Relaxed structures: amorphous As27Sb18Si11Se44

A learned potential made each cell by melting and quenching, and set its density. DFT then relaxed only the atoms.

A cell of the glass (As22Sb14Se35Si9), relaxed in r2SCAN-D3:
80
Lattice="13.4268 0 0 0 13.4268 0 0 0 13.4268" pbc="T T T"
As 6.519 12.328 0.04
As 1.407 7.711 0.221
Si 10.509 4.285 0.372
As 12.802 5.038 0.417
Sb 10.145 11.979 0.407
Si 3.187 9.311 0.464
Se 8.994 9.723 0.969
As 12.698 8.64 1.158
Se 2.609 11.488 1.224
Se 10.335 2.258 1.451
As 9.002 5.705 1.585
Se 0.34 3.286 1.774
Sb 7.98 3.217 1.965
Se 4.743 8.687 2.035
Si 12.363 6.516 2.226
Se 6.279 12.478 2.384
Se 10.548 12.337 2.977
Sb 4.304 10.996 3.179
As 10.641 5.431 3.429
Si 1.228 4.363 3.566
Se 0.808 6.585 3.579
Sb 13.042 12.671 3.579
Se 3.507 4.211 3.838
As 0.439 10.077 3.752
As 11.642 9.166 4.272
Se 3.274 0.518 4.575
As 9.653 7.105 4.907
Si 2.808 2.623 5.328
Se 0.571 3.072 5.359
Se 6.743 0.89 5.461
Se 10.101 1.739 5.652
Se 3.228 8.399 5.778
Se 8.268 5.36 5.93
Sb 10.547 10.9 5.947
As 1.254 11.028 5.857
As 11.822 7.467 6.097
As 12.689 12.427 6.287
As 4.646 0.354 6.58
Sb 4.352 6.298 6.845
Sb 7.216 8.359 6.81
Se 6.386 10.818 6.835
Si 8.4 1.102 7.025
Sb 10.033 3.908 7.132
Se 3.869 2.554 7.319
As 1.49 9.012 7.289
As 11.178 9.101 7.847
Se 2.339 5.434 8.049
Se 9.066 12.715 8.254
Se 8.06 2.843 8.46
Se 9.113 8.226 8.607
Se 5.685 7.557 8.806
Se 2.434 10.727 8.801
Sb 5.414 10.516 9.229
Sb 13.19 4.036 9.561
Se 11.629 1.934 9.798
Se 1.767 0.695 9.859
Se 5.484 13.29 9.877
Se 5.337 3.944 10.121
Se 11.3 5.656 10.38
Se 11.951 11.927 10.523
Sb 8.016 13.245 10.599
Si 13.076 0.468 10.724
Sb 3.411 5.607 10.688
Se 7.964 10.561 10.812
As 1.88 10.194 11.134
As 0.775 7.999 11.246
As 9.635 4.179 11.515
As 1.39 4.153 11.709
Si 1.964 1.89 11.849
Se 8.074 6.021 11.817
As 4.077 9.285 11.765
Si 6.26 4.609 12.106
Sb 11.67 8.641 12.078
Sb 4.059 12.491 12.322
As 12.47 11.089 12.752
Se 0.094 0.947 12.892
Se 7.258 2.694 12.921
As 7.01 9.937 13.001
Se 3.829 1.636 13.062
Se 4.639 5.558 13.289

A cell of the glass (As21Sb15Se35Si9), relaxed in r2SCAN-D3:
80
Lattice="13.4382 0 0 0 13.4382 0 0 0 13.4382" pbc="T T T"
Se 12.405 3.746 0.281
As 13.38 10.594 0.394
Sb 7.08 7.492 0.67
Se 3.811 9.353 0.675
Sb 4.878 11.763 0.725
Sb 5.112 5.415 0.938
Se 13.113 0.455 1.296
As 9.451 1.674 1.298
As 1.51 12.276 1.405
Se 0.589 8.696 1.7
Se 8.007 12.036 1.719
As 7.201 0.866 2.075
Sb 8.77 5.607 2.066
Se 10.363 9.574 2.205
Se 3.071 2.035 2.464
Se 6.658 4.158 2.613
Se 3.481 6.429 2.751
Si 4.105 8.626 2.825
Sb 0.497 2.141 3.103
Si 12.222 8.519 3.073
Se 12.323 6.266 3.35
Se 6.283 9.011 3.454
Se 10.936 13.021 3.862
Si 10.579 10.74 4.152
Se 7.412 0.994 4.496
Se 8.738 6.792 4.549
As 4.037 2.054 4.591
Se 10.722 3.461 4.571
As 2.891 9.718 4.563
Sb 0.524 13.122 4.669
Si 10.714 5.764 4.934
Se 12.346 9.654 5.081
Sb 5.348 10.605 5.3
Si 9.112 13.141 5.292
Se 8.761 10.871 5.523
Se 3.154 13.322 5.513
Se 2.475 3.272 6.06
Sb 2.618 7.544 6.082
As 5.222 6.936 6.262
As 7.538 3.92 6.4
Se 13.386 0.616 7.078
Sb 10.054 3.115 7.074
Se 11.283 6.152 7.111
Si 2.123 1.242 7.155
Se 9.583 0.498 7.328
As 6.136 8.952 7.268
As 6.356 2.22 7.762
Sb 9.12 7.572 7.764
Se 2.376 9.082 8.196
As 7.72 5.411 8.363
As 5.319 5.801 8.434
As 4.37 3.398 8.81
Se 6.305 12.208 8.825
Si 4.528 9.043 9.005
Se 3.077 0.982 9.124
As 13.345 3.91 9.531
Se 9.67 10.97 9.572
Sb 7.704 3.057 9.918
As 4.736 11.021 10.329
Se 12.899 11.267 10.282
Se 11.202 4.7 10.377
As 4.829 7.151 10.425
Si 7.736 11.669 10.518
Sb 0.182 1.383 10.646
Sb 13.412 7.702 10.67
Se 5.398 3.38 11.018
Sb 7.414 7.63 11.056
Se 11.114 1.124 11.219
As 1.751 4.355 11.154
Sb 1.335 10.053 11.611
As 10.976 10.576 11.604
Se 7.749 0.197 11.73
Se 11.116 8.182 11.884
As 6.503 10.15 11.872
Si 10.935 3.207 12.084
Se 1.387 6.381 12.352
As 0.993 2.725 12.892
Se 8.836 3.349 13.045
Se 2.864 12.918 12.98
As 9.422 13 13.403

A cell of the glass (As22Sb14Se36Si9), relaxed in r2SCAN-D3:
81
Lattice="13.4871 0 0 0 13.4871 0 0 0 13.4871" pbc="T T T"
Sb 11.937 12.694 0.071
Se 2.995 4.295 0.225
Sb 7.365 2.067 0.525
Se 11.32 1.658 0.683
Se 13.12 6.245 0.694
Si 6.884 5.755 0.818
Se 5.16 7.283 0.821
Sb 12.298 8.719 0.774
As 5.521 0.156 0.906
Sb 1.778 1.664 1.127
Si 1.546 10.659 1.108
Se 3.738 10.718 1.349
Se 8.754 6.853 1.655
Se 0.564 12.729 1.74
Se 8.532 0.195 2.042
Se 6.373 3.964 2.138
Se 0.502 9.293 2.621
As 5.253 0.951 3.21
As 7.616 8.228 3.28
As 2.846 1.214 3.562
As 9.522 9.702 3.806
Se 12.992 2.74 3.948
Se 11.288 8.116 4.049
Sb 5.908 11.932 3.998
Se 3.152 3.518 4.212
Se 0.708 6.132 4.27
Sb 9.011 1.19 4.375
Se 11.13 13.153 4.519
As 10.332 6.058 4.946
Se 4.009 7.743 5.18
As 1.054 3.963 5.361
Si 12.485 1.15 5.558
Sb 7.926 6.907 5.66
Se 7.597 12.976 5.717
Si 1.801 7.418 5.793
Se 1.218 9.623 6.031
Se 0.865 0.002 6.145
Se 4.362 11.707 6.119
Si 3.494 9.637 6.361
Sb 8.594 9.662 6.356
Se 11.333 5.837 7.12
Se 7.174 3.062 7.153
As 11.112 9.572 7.299
Se 11.423 2.014 7.37
As 5.159 1.627 7.593
Se 1.38 6.473 7.858
Sb 3.352 3.544 8.084
Si 0.848 0.182 8.437
Si 10.665 7.564 8.477
Se 4.961 5.55 8.578
Se 4.013 9.231 8.588
As 13.362 2.397 8.847
Si 3.317 7.075 8.899
Se 8.438 7.256 9.035
Se 2.971 13.372 9.019
Sb 10.714 11.577 9.062
As 8.132 0.545 9.349
As 7.801 2.989 9.47
As 13.324 11.86 9.678
As 5.92 1.413 9.919
Se 6.73 10.872 9.92
Se 12.123 7.292 10.275
As 2.523 2.772 10.496
As 11.883 1.794 10.744
As 10.665 5.558 11.089
Se 2.712 7.302 11.138
Se 10.23 10.288 11.308
As 13.427 0.009 11.505
Si 8.181 11.324 11.546
Se 8.71 0.102 11.682
Sb 1.466 4.884 11.688
Sb 8.696 7.285 11.668
Sb 5.331 7.919 11.822
Sb 4.961 10.771 12.135
As 4.323 2.819 12.198
Se 7.416 5.022 12.215
As 12.73 3.041 12.731
Se 0.549 9.991 12.656
As 3.579 0.603 12.987
As 11.25 4.954 13.4
Se 7.218 10.543 13.462

A cell of the glass (As22Sb14Se35Si9), relaxed in r2SCAN-D3:
80
Lattice="13.4268 0 0 0 13.4268 0 0 0 13.4268" pbc="T T T"
Sb 7.047 6.39 0.447
Se 2.336 9.125 0.378
Sb 13.181 9.162 0.547
Se 9.687 10.519 0.495
Se 6.423 3.906 0.744
Se 8.908 1.248 0.802
Se 9.493 6.385 1.288
Se 12.579 13.166 1.443
Sb 4.659 11.758 1.954
Si 10.66 0.724 2.166
As 0.218 1.824 2.271
Se 2.25 12.26 2.538
Se 11.469 2.799 2.78
Sb 7.494 8.884 3.008
Sb 0.85 4.9 3.06
As 8.583 4.942 3.063
Sb 2.952 6.834 3.372
Se 5.963 13.379 3.399
As 12.487 6.834 3.548
As 0.873 8.587 3.534
Se 4.954 9.501 3.461
Se 3.885 3.021 3.67
Se 9.804 12.908 3.845
As 6.824 6.459 4.013
Si 4.306 1.002 4.61
Se 7.592 2.453 4.572
As 0.494 1.263 4.694
As 2.345 13.034 4.829
As 9.017 6.334 5.057
Se 8.087 10.117 5.212
Sb 10.685 10.08 5.318
Sb 1.887 3.5 5.372
Sb 9.754 1.339 5.683
Si 12.668 7.072 5.905
As 2.84 6.967 6.075
As 1.063 8.671 6.076
Sb 5.054 8.523 6.178
Si 6.561 2.789 6.565
Se 4.976 1.148 6.831
Se 5.602 4.837 6.82
Se 12.824 5.052 6.891
As 10.712 7.958 6.954
Se 4.175 10.723 7.208
Se 8.484 13.113 7.232
Se 12.522 13.188 7.437
Sb 8.012 5.53 7.538
Sb 10.518 11.608 7.794
Se 8.314 2.978 8.073
As 11.978 8.888 8.859
Se 5.034 7.647 9.117
Sb 13.167 6.446 9.236
Si 4.094 9.783 9.282
As 11.817 1.129 9.353
Se 8.289 9.288 9.352
As 0.382 2.599 9.562
Se 3.512 2.984 9.724
Se 2.539 12.984 9.83
Se 1.948 9.379 9.929
Se 11.062 5.277 10.208
As 5.68 3.475 10.558
Si 6.79 8.101 10.584
As 10.232 8.63 10.63
Se 6.161 1.101 10.822
As 5.368 11.156 10.799
Se 9.585 12.55 10.992
Si 3.874 1.018 11.109
As 13.376 0.82 11.244
Si 12.565 3.862 11.152
Se 7.685 6.18 11.311
As 2.425 7.821 11.75
Si 10.615 10.698 11.828
Se 12.902 10.83 11.948
As 3.4 12.123 11.929
As 0.032 7.235 11.983
Se 11.602 2.201 12.307
Se 5.79 9.259 12.294
As 4.518 4.078 12.673
Se 0.449 5 12.716
Sb 8.079 12.469 13.128
Se 3.521 1.96 13.218

A cell of the glass (As21Sb15Se35Si8), relaxed in r2SCAN-D3:
79
Lattice="13.3908 0 0 0 13.3908 0 0 0 13.3908" pbc="T T T"
Sb 8.127 6.756 0.094
Se 7.444 9.236 0.219
Se 4.846 1.26 0.347
As 13.269 2.671 0.795
Se 10.466 7.15 1.181
As 4.15 4.911 1.268
As 1.446 7.8 1.303
As 0.787 5.436 1.422
Sb 2.155 11.816 1.559
Se 8.235 12.896 1.622
As 3.262 0.873 2.123
Se 9.645 2.807 2.539
Sb 4.309 10.234 2.522
Se 12.293 13.032 2.472
Sb 9.263 10.714 2.62
Se 2.432 4.424 2.907
Se 12.605 9.52 2.962
Sb 12.113 2.072 3.243
Si 8.377 1.064 3.279
Sb 3.015 7.846 3.404
As 4.977 0.118 3.771
Se 6.396 2.083 3.82
Se 12.675 5.454 4.405
Se 7.391 10.56 4.395
Sb 11.445 11.466 4.358
Se 6.088 6.343 4.729
Se 9.721 7.86 4.874
Sb 0.667 8.722 4.909
Se 9.471 0.341 5.198
As 1.768 1.897 5.386
Se 1.552 11.148 5.535
Si 10.885 6.11 5.701
Si 8.018 6.552 5.783
As 3.613 0.367 5.889
Se 9.215 4.589 5.931
Si 8.123 12.003 5.969
Se 4.821 9.588 6.125
As 3.803 2.716 6.553
Sb 0.223 4.83 6.794
Sb 13.283 0.716 6.891
Si 2.866 10.176 7.095
Se 6.53 13.05 7.186
Se 11.969 2.913 7.27
Sb 5.091 7.245 7.26
Se 9.228 10.773 7.575
Se 11.91 6.564 7.696
Se 7.586 7.405 7.854
Se 1.915 8.341 8.137
Se 6.535 3.966 8.721
Sb 9.913 13.355 8.837
Se 3.335 11.487 8.882
As 3.136 2.516 8.954
Sb 6.913 11.155 8.984
Se 12.552 10.242 9.061
As 4.319 4.66 9.399
As 0.514 0.269 9.495
Si 3.129 9.375 9.849
Se 4.699 1.007 9.957
Se 5.023 8.217 10.047
Se 10.555 2.298 10.214
As 12.005 12.3 10.159
As 6.532 2.436 10.576
As 12.995 2.19 10.703
Se 8.288 12.565 10.704
Si 13.117 9.42 11.135
Se 9.326 6.928 11.188
Se 12.944 7.115 11.337
As 5.297 4.292 11.644
As 1.972 9.672 11.928
Se 5.034 11.369 12.27
As 2.719 12.018 12.313
Si 11.027 7.749 12.45
Se 11.462 10.006 12.601
As 12.629 0.702 12.756
Sb 10.167 1.802 12.818
As 3.557 3.158 12.991
Se 11.516 4.009 13.249
As 2.534 6.166 13.214
Sb 4.863 8.991 13.352

A cell of the glass (As22Sb14Se35Si9), relaxed in r2SCAN-D3:
80
Lattice="13.4268 0 0 0 13.4268 0 0 0 13.4268" pbc="T T T"
Sb 6.769 1.37 0.088
Se 3.808 10.539 0.068
Sb 11.898 12.674 0.102
Se 1.314 1.094 0.395
Si 3.173 8.416 0.444
Se 5.136 7.168 1.02
Se 6.323 3.74 1.215
Se 9.454 6.248 1.34
Se 2.055 4.587 1.362
Se 7.61 10.247 1.593
Se 5.528 13.344 1.809
Se 1.71 8.156 2.149
Se 1.89 11.879 2.099
Se 9.255 0.734 2.484
Sb 3.012 2.536 2.622
Se 11.806 3.416 2.682
Sb 10.066 8.459 2.684
Si 10.451 5.228 3.116
As 2.413 10.149 3.542
Sb 6.954 0.855 3.761
Si 10.154 2.331 3.843
Sb 6.371 9.725 3.828
Se 11.659 6.833 4.114
As 13.079 12.485 4.082
Se 8.856 4.133 4.393
As 3.781 4.472 4.397
Se 1.238 2.304 4.563
As 5.516 6.197 4.723
As 8.332 8.08 4.689
As 9.765 11.331 4.689
As 0.183 10.229 4.881
Se 3.659 12.776 5.046
Si 1.46 0.105 5.263
As 1.849 5.686 5.445
Sb 7.287 11.951 5.433
Se 10.617 1.513 5.918
As 3.589 7.479 5.942
Se 4.795 3.037 5.983
As 11.398 12.659 6.018
As 9.828 9.375 6.181
As 5.973 4.978 6.849
Se 13.249 7.467 7.317
As 0.322 10.888 7.296
Si 3.596 12.593 7.369
As 2.297 4.595 7.622
As 1.289 13.156 7.634
Se 9.344 6.386 7.875
Se 8.153 9.844 7.89
Se 12.284 4.053 8.053
As 4.088 6.272 8.067
Sb 1.995 8.955 8.146
Se 5.103 0.72 8.246
Se 4.304 10.662 8.217
As 0.423 5.756 8.84
Si 10.419 4.817 9.106
As 11.395 9.379 9.4
Se 9.801 12.844 9.42
Se 9 3.043 9.504
Sb 9.045 8.201 9.708
Sb 11.729 0.993 10.172
Si 4.945 13.414 10.399
Si 10.87 11.283 10.706
Se 1.504 3.04 10.864
As 1.36 9.347 10.898
Se 2.787 12.785 10.876
Se 6.777 5.599 11.042
As 12.99 12.217 11.129
Se 12.645 8.305 11.166
Se 10.623 5.557 11.283
Se 6.568 12.058 11.283
Sb 5.264 9.774 11.419
As 8.646 4.142 11.639
As 4.898 1.995 11.747
Si 2.62 1.366 11.93
Se 2.537 7.407 11.882
Se 10.973 1.56 12.637
Sb 4.937 4.814 12.746
Se 9.958 11.037 12.798
Sb 0.264 3.418 13.176
Sb 7.14 8.388 13.22
